Relaxed structures: Pm-3m ScRh3(100) on Pnnm FeAs2(101)

5 cells of ScRh3(100) on 2 of FeAs2(101), with [02-1] along [1-1-1]; the film is strained by −2.9% and −3.2% in the plane and +3.5% along its normal. The learned potential PET-MAD placed the film on the substrate, for up to three pairs of terminations. DFT then relaxed up to 6 Å on each side of the interface, with the rest of the substrate held and the rest of the film rigid, and the same atoms of each slab alone.

The interface (72 As, 36 Fe, 45 Rh and 15 Sc atoms), relaxed in r2SCAN+rVV10:
168
Lattice="5.9521 5.9724 0 -5.9521 5.9724 0 0 0 46.08" pbc="T T F"
As 0.867 1.219 6.777
As -3.843 4.206 6.771
As 2.109 4.206 6.771
As 0.867 7.192 6.777
Fe 0.061 5.087 7.199
Fe -3.034 8.074 7.202
Fe 2.918 8.074 7.202
Fe 0.061 11.059 7.199
As -0.834 2.955 7.348
As -2.14 5.944 7.347
As 3.812 5.944 7.347
As -0.834 8.928 7.348
As 2.159 2.828 9.214
As -5.133 5.809 9.215
As 0.819 5.809 9.215
As 2.159 8.8 9.214
Fe -0.011 3.637 9.65
Fe -2.964 6.624 9.648
Fe 2.988 6.624 9.648
Fe -0.011 9.609 9.65
As -0.828 1.507 10.052
As -2.146 4.496 10.053
As 3.806 4.496 10.053
As -0.828 7.479 10.052
As 0.818 4.431 11.69
As -3.794 7.417 11.69
As 2.158 7.417 11.69
As 0.818 10.403 11.69
Fe 0 2.266 12.138
Fe -2.976 5.252 12.138
Fe 2.976 5.252 12.138
Fe 0 8.238 12.138
As -2.158 3.087 12.587
As -0.818 6.073 12.587
As 5.134 6.073 12.587
As -2.158 9.059 12.587
As 0.818 3.058 14.203
As -3.794 6.044 14.203
As 2.158 6.044 14.203
As 0.818 9.03 14.203
Fe 0 0.893 14.651
Fe -2.976 3.879 14.651
Fe 2.976 3.879 14.651
Fe 0 6.865 14.651
As -0.818 4.7 15.1
As -2.158 7.686 15.1
As 3.794 7.686 15.1
As -0.818 10.672 15.1
As 0.818 1.685 16.716
As -3.794 4.671 16.716
As 2.158 4.671 16.716
As 0.818 7.657 16.716
Fe 0 5.492 17.164
Fe -2.976 8.478 17.164
Fe 2.976 8.478 17.164
Fe 0 11.464 17.164
As -0.818 3.327 17.613
As -2.158 6.313 17.613
As 3.794 6.313 17.613
As -0.818 9.299 17.613
As 2.158 3.298 19.229
As -5.134 6.284 19.229
As 0.818 6.284 19.229
As 2.158 9.27 19.229
Fe 0 4.119 19.677
Fe -2.976 7.105 19.677
Fe 2.976 7.105 19.677
Fe 0 10.091 19.677
As -0.818 1.954 20.126
As -2.158 4.94 20.126
As 3.794 4.94 20.126
As -0.818 7.926 20.126
As 0.818 4.911 21.741
As -3.794 7.897 21.741
As 2.158 7.897 21.741
As 0.818 10.884 21.741
Fe 0 2.746 22.19
Fe -2.976 5.732 22.19
Fe 2.976 5.732 22.19
Fe 0 8.718 22.19
As -2.158 3.567 22.639
As -0.818 6.553 22.639
As 5.134 6.553 22.639
As -2.158 9.539 22.639
As 0.805 3.542 24.25
As -3.778 6.535 24.245
As 2.171 6.533 24.242
As 0.806 9.515 24.245
Fe 0.015 1.398 24.725
Fe -2.993 4.376 24.709
Fe 2.959 4.374 24.714
Fe 0.013 7.377 24.723
As -2.15 2.2 25.122
As -0.828 5.193 25.096
As 5.128 5.191 25.093
As -2.158 8.179 25.143
As -3.921 4.925 26.797
As 2.038 4.962 26.824
As 0.941 7.932 26.85
As 0.924 1.957 26.855
Fe 0.018 5.9 27.09
Fe 0.032 11.857 27.105
Fe 2.993 8.831 27.161
Fe -3.004 8.857 27.199
As -1.05 3.966 27.708
As -1.132 9.973 27.715
As -1.997 6.826 27.794
As 3.872 6.771 27.78
Rh 0.868 9.594 28.745
Rh 0.877 3.574 28.914
Rh -2.824 4.854 29.083
Rh 3.134 4.848 29.214
Rh -4.032 7.218 29.226
Rh 1.866 7.241 29.265
Rh -1.659 2.442 29.498
Rh 5.551 6.022 29.529
Rh -1.561 8.408 29.507
Rh -0.424 5.978 29.57
Rh 2.528 3.036 31.333
Rh -4.589 5.414 31.313
Sc 2.454 9.006 31.296
Sc 0.204 1.879 31.356
Rh -1.055 4.219 31.388
Sc 1.372 5.367 31.383
Sc -2.3 6.601 31.402
Rh 3.691 6.615 31.383
Rh 0.141 7.763 31.422
Sc -1.015 10.208 31.393
Rh -1.657 2.425 33.357
Rh 0.737 3.614 33.367
Rh -2.84 4.797 33.361
Rh 3.113 4.817 33.377
Rh -0.452 6.01 33.375
Rh 5.501 6.025 33.353
Rh -4.029 7.198 33.368
Rh 1.933 7.205 33.376
Rh -1.651 8.4 33.365
Rh 0.741 9.599 33.365
Sc 0.146 1.827 35.363
Rh 2.528 3.02 35.382
Rh -1.043 4.215 35.382
Rh -4.614 5.409 35.382
Sc 1.337 5.41 35.363
Sc -2.235 6.605 35.363
Rh 3.718 6.604 35.382
Rh 0.147 7.798 35.382
Sc 2.527 8.994 35.363
Sc -1.044 10.188 35.363
Rh -1.638 2.421 37.371
Rh 0.744 3.617 37.371
Rh -2.827 4.811 37.371
Rh 3.124 4.81 37.371
Rh -0.447 6.004 37.371
Rh 5.505 6.006 37.371
Rh -4.019 7.199 37.371
Rh 1.934 7.2 37.371
Rh -1.637 8.395 37.371
Rh 0.743 9.588 37.371
Rh 2.532 3.021 39.344
Rh -1.039 4.215 39.344
Rh -4.61 5.41 39.344
Rh 3.723 6.604 39.344
Rh 0.151 7.799 39.344
Sc 0.149 1.826 39.373
Sc 1.339 5.409 39.373
Sc -2.232 6.604 39.373
Sc 2.53 8.993 39.373
Sc -1.041 10.187 39.373

The strained slab of Pm-3m ScRh3(100) alone (45 Rh and 15 Sc atoms), relaxed in r2SCAN+rVV10:
60
Lattice="5.9521 5.9724 0 -5.9521 5.9724 0 0 0 23.04" pbc="T T F"
Rh -1.683 2.376 6.53
Rh 0.698 3.571 6.53
Rh -2.874 4.765 6.53
Rh 3.078 4.765 6.53
Rh -0.493 5.96 6.53
Rh 5.459 5.96 6.53
Rh -4.064 7.154 6.53
Rh 1.888 7.154 6.53
Rh -1.683 8.349 6.53
Rh 0.698 9.543 6.53
Sc 0.103 1.779 8.473
Rh 2.483 2.974 8.512
Rh -1.088 4.168 8.512
Rh -4.659 5.363 8.512
Sc 1.293 5.363 8.473
Sc -2.279 6.557 8.473
Rh 3.674 6.557 8.512
Rh 0.103 7.752 8.512
Sc 2.483 8.946 8.473
Sc -1.088 10.141 8.473
Rh -1.683 2.377 10.477
Rh 0.698 3.571 10.477
Rh -2.873 4.766 10.477
Rh 3.078 4.766 10.477
Rh -0.493 5.96 10.477
Rh 5.459 5.96 10.477
Rh -4.064 7.155 10.477
Rh 1.888 7.154 10.477
Rh -1.683 8.349 10.477
Rh 0.698 9.543 10.477
Sc 0.101 1.78 12.476
Rh 2.483 2.974 12.496
Rh -1.088 4.168 12.496
Rh -4.659 5.363 12.496
Sc 1.292 5.364 12.476
Sc -2.279 6.558 12.476
Rh 3.674 6.557 12.496
Rh 0.102 7.752 12.496
Sc 2.482 8.947 12.476
Sc -1.089 10.142 12.476
Rh -1.683 2.374 14.484
Rh 0.699 3.57 14.484
Rh -2.872 4.765 14.484
Rh 3.079 4.763 14.484
Rh -0.492 5.958 14.484
Rh 5.461 5.959 14.484
Rh -4.064 7.152 14.484
Rh 1.889 7.154 14.484
Rh -1.682 8.348 14.484
Rh 0.698 9.541 14.484
Sc 0.104 1.779 16.486
Rh 2.487 2.974 16.457
Rh -1.084 4.169 16.457
Rh -4.655 5.363 16.457
Sc 1.295 5.363 16.486
Sc -2.277 6.557 16.486
Rh 3.678 6.558 16.457
Rh 0.107 7.752 16.457
Sc 2.485 8.946 16.486
Sc -1.086 10.141 16.486

The interface (72 As, 36 Fe, 45 Rh and 15 Sc atoms), relaxed in r2SCAN+rVV10:
168
Lattice="5.9521 5.9724 0 -5.9521 5.9724 0 0 0 46.08" pbc="T T F"
As 0.867 1.219 6.704
As -3.843 4.206 6.698
As 2.109 4.206 6.698
As 0.867 7.192 6.704
Fe 0.061 5.087 7.126
Fe -3.034 8.074 7.129
Fe 2.918 8.074 7.129
Fe 0.061 11.059 7.126
As -0.834 2.955 7.275
As -2.14 5.944 7.275
As 3.812 5.944 7.275
As -0.834 8.928 7.275
As 2.159 2.828 9.141
As -5.133 5.809 9.142
As 0.819 5.809 9.142
As 2.159 8.8 9.141
Fe -0.011 3.637 9.577
Fe -2.964 6.624 9.575
Fe 2.988 6.624 9.575
Fe -0.011 9.609 9.577
As -0.828 1.507 9.979
As -2.146 4.496 9.98
As 3.806 4.496 9.98
As -0.828 7.479 9.979
As 0.818 4.431 11.617
As -3.794 7.417 11.617
As 2.158 7.417 11.617
As 0.818 10.403 11.617
Fe 0 2.266 12.065
Fe -2.976 5.252 12.065
Fe 2.976 5.252 12.065
Fe 0 8.238 12.065
As -2.158 3.087 12.514
As -0.818 6.073 12.514
As 5.134 6.073 12.514
As -2.158 9.059 12.514
As 0.818 3.058 14.13
As -3.794 6.044 14.13
As 2.158 6.044 14.13
As 0.818 9.03 14.13
Fe 0 0.893 14.578
Fe -2.976 3.879 14.578
Fe 2.976 3.879 14.578
Fe 0 6.865 14.578
As -0.818 4.7 15.027
As -2.158 7.686 15.027
As 3.794 7.686 15.027
As -0.818 10.672 15.027
As 0.818 1.685 16.643
As -3.794 4.671 16.643
As 2.158 4.671 16.643
As 0.818 7.657 16.643
Fe 0 5.492 17.091
Fe -2.976 8.478 17.091
Fe 2.976 8.478 17.091
Fe 0 11.464 17.091
As -0.818 3.327 17.54
As -2.158 6.313 17.54
As 3.794 6.313 17.54
As -0.818 9.299 17.54
As 2.158 3.298 19.156
As -5.134 6.284 19.156
As 0.818 6.284 19.156
As 2.158 9.27 19.156
Fe 0 4.119 19.604
Fe -2.976 7.105 19.604
Fe 2.976 7.105 19.604
Fe 0 10.091 19.604
As -0.818 1.954 20.053
As -2.158 4.94 20.053
As 3.794 4.94 20.053
As -0.818 7.926 20.053
As 0.818 4.911 21.669
As -3.794 7.897 21.669
As 2.158 7.897 21.669
As 0.818 10.884 21.669
Fe 0 2.746 22.117
Fe -2.976 5.732 22.117
Fe 2.976 5.732 22.117
Fe 0 8.718 22.117
As -2.158 3.567 22.566
As -0.818 6.553 22.566
As 5.134 6.553 22.566
As -2.158 9.539 22.566
As 0.813 3.537 24.194
As -3.79 6.525 24.171
As 2.151 6.521 24.196
As 0.814 9.507 24.162
Fe 0.009 1.397 24.619
Fe -2.988 4.354 24.604
Fe 2.963 4.378 24.652
Fe -0.006 7.371 24.653
As -2.16 2.206 25.043
As -0.822 5.186 25.031
As 5.127 5.194 25.001
As -2.177 8.188 25.074
As -3.839 5.019 26.695
As 0.884 2.036 26.827
As 0.836 8.018 26.808
As 2.083 5.012 26.873
Fe 0.036 11.886 26.985
Fe -0.026 5.908 27.084
Fe 2.948 8.899 27.114
Fe -2.973 8.881 27.173
As -0.935 3.776 27.542
As -2.18 6.705 27.54
As 3.905 6.787 27.554
As -0.882 9.864 27.564
Rh 3.172 4.755 29.289
Rh -4.058 7.134 29.301
Sc 1.786 7.061 29.32
Rh 0.749 9.452 29.35
Sc 0.892 3.528 29.432
Rh -1.704 2.354 29.502
Sc -2.93 4.708 29.49
Rh -0.569 5.86 29.523
Sc 5.521 5.926 29.611
Sc -1.677 8.313 29.661
Rh 0.125 1.756 31.423
Rh 1.324 5.31 31.39
Rh 3.654 6.519 31.413
Rh 0.151 7.682 31.444
Rh 2.492 2.936 31.472
Rh -1.085 4.108 31.452
Rh -4.632 5.317 31.461
Rh -2.305 6.513 31.507
Rh 2.472 8.892 31.459
Rh -1.065 10.112 31.468
Sc 5.467 5.919 33.443
Rh -1.662 2.326 33.472
Sc 0.71 3.538 33.453
Sc -2.849 4.711 33.471
Rh 3.095 4.717 33.472
Rh -0.474 5.923 33.467
Rh -4.052 7.111 33.484
Sc 1.911 7.092 33.458
Sc -1.657 8.311 33.459
Rh 0.728 9.49 33.472
Rh 0.119 1.731 35.478
Rh 2.499 2.925 35.479
Rh -1.072 4.119 35.479
Rh -4.644 5.314 35.479
Rh 1.309 5.315 35.478
Rh -2.262 6.509 35.478
Rh 3.689 6.508 35.479
Rh 0.118 7.703 35.479
Rh 2.5 8.898 35.478
Rh -1.072 10.093 35.478
Rh -1.667 2.33 37.476
Sc 0.714 3.526 37.453
Sc -2.857 4.72 37.453
Rh 3.095 4.719 37.476
Rh -0.476 5.914 37.476
Sc 5.476 5.915 37.453
Rh -4.048 7.108 37.476
Sc 1.905 7.109 37.453
Sc -1.667 8.304 37.453
Rh 0.714 9.497 37.476
Rh 0.121 1.731 39.397
Rh 2.501 2.923 39.396
Rh -1.071 4.118 39.396
Rh -4.642 5.312 39.396
Rh 1.312 5.315 39.397
Rh -2.26 6.509 39.397
Rh 3.691 6.507 39.396
Rh 0.12 7.701 39.396
Rh 2.502 8.898 39.397
Rh -1.069 10.093 39.397

The strained slab of Pm-3m ScRh3(100) alone (45 Rh and 15 Sc atoms), relaxed in r2SCAN+rVV10:
60
Lattice="5.9521 5.9724 0 -5.9521 5.9724 0 0 0 23.04" pbc="T T F"
Sc 0.699 3.545 6.452
Sc -2.872 4.74 6.452
Sc 5.461 5.934 6.453
Sc 1.89 7.128 6.452
Sc -1.681 8.323 6.452
Rh -1.682 2.351 6.621
Rh 3.079 4.739 6.621
Rh -0.491 5.934 6.621
Rh -4.062 7.129 6.621
Rh 0.7 9.517 6.621
Rh 0.104 1.753 8.551
Rh 2.485 2.947 8.551
Rh -1.086 4.142 8.551
Rh -4.658 5.337 8.551
Rh 1.294 5.336 8.551
Rh -2.277 6.531 8.551
Rh 3.675 6.531 8.551
Rh 0.104 7.725 8.551
Rh 2.485 8.92 8.551
Rh -1.087 10.114 8.551
Sc 0.699 3.545 10.544
Sc -2.872 4.739 10.544
Sc 5.461 5.934 10.544
Sc 1.889 7.128 10.544
Sc -1.682 8.323 10.544
Rh -1.682 2.35 10.581
Rh 3.08 4.739 10.581
Rh -0.491 5.934 10.581
Rh -4.063 7.128 10.581
Rh 0.699 9.517 10.581
Rh 0.104 1.754 12.568
Rh 2.484 2.947 12.568
Rh -1.087 4.141 12.568
Rh -4.659 5.336 12.568
Rh 1.295 5.337 12.568
Rh -2.277 6.532 12.568
Rh 3.674 6.53 12.568
Rh 0.103 7.725 12.568
Rh 2.485 8.921 12.568
Rh -1.086 10.115 12.568
Sc 0.7 3.548 14.542
Sc -2.872 4.743 14.542
Sc 5.461 5.937 14.542
Sc 1.89 7.132 14.542
Sc -1.681 8.326 14.542
Rh -1.681 2.353 14.565
Rh 3.08 4.742 14.565
Rh -0.491 5.936 14.565
Rh -4.062 7.131 14.565
Rh 0.699 9.52 14.565
Rh 0.106 1.754 16.487
Rh 2.486 2.946 16.485
Rh -1.085 4.14 16.485
Rh -4.657 5.335 16.485
Rh 1.297 5.337 16.487
Rh -2.274 6.532 16.487
Rh 3.676 6.529 16.485
Rh 0.105 7.723 16.485
Rh 2.487 8.92 16.487
Rh -1.084 10.115 16.487
